Relaxed crystal structures

Pb2TeO5 (C2/c), relaxed in r2SCAN:
{"group": "I2/a", "cell": {"a": 7.565, "b": 5.762, "c": 10.902, "beta": 91.31}, "sites": [["Pb", "8f", 0.1559, 0.5094, 0.1587], ["Te", "4a", 0, 0, 0], ["O", "4e", 0.25, 0.1247, 0], ["O", "8f", -0.0729, 0.2977, 0.0553], ["O", "8f", 0.0347, -0.11, 0.165]]}

Pb2WO5 (C2/c), relaxed in r2SCAN:
{"group": "I2/a", "cell": {"a": 7.521, "b": 5.734, "c": 10.874, "beta": 91.32}, "sites": [["Pb", "8f", 0.1522, 0.5116, 0.1591], ["W", "4a", 0, 0, 0], ["O", "4e", 0.25, 0.106, 0], ["O", "8f", -0.0719, 0.2975, 0.0553], ["O", "8f", 0.0336, -0.1102, 0.1658]]}

Ba2TeO5 (C2/c), relaxed in r2SCAN:
{"group": "I2/a", "cell": {"a": 7.661, "b": 6.118, "c": 10.912, "beta": 92.69}, "sites": [["Ba", "8f", 0.1821, 0.5052, 0.1624], ["Te", "4a", 0, 0, 0], ["O", "4e", 0.25, 0.1256, 0], ["O", "8f", -0.0688, 0.2798, 0.0542], ["O", "8f", 0.0402, -0.0957, 0.1664]]}

GeSb2O5 (Cmc21), relaxed in r2SCAN:
{"group": "Cmc2_1", "cell": {"a": 16.58, "b": 5.125, "c": 5.409}, "sites": [["Sb", "8b", 0.1627, 0.1967, 0.25], ["Ge", "4a", 0, 0.2987, 0.6864], ["O", "8b", 0.2776, 0.4294, 0.4414], ["O", "8b", 0.0871, 0.1187, 0.6279], ["O", "4a", 0, 0.5753, 0.4893]]}

Bi2SnO5 (Cmc21), relaxed in r2SCAN:
{"group": "Cmc2_1", "cell": {"a": 16.605, "b": 5.581, "c": 5.492}, "sites": [["Bi", "8b", 0.1726, 0.2127, 0.25], ["Sn", "4a", 0, 0.2952, 0.7219], ["O", "8b", 0.2534, 0.4787, 0.4663], ["O", "8b", 0.1019, 0.1504, 0.636], ["O", "4a", 0, 0.6205, 0.572]]}
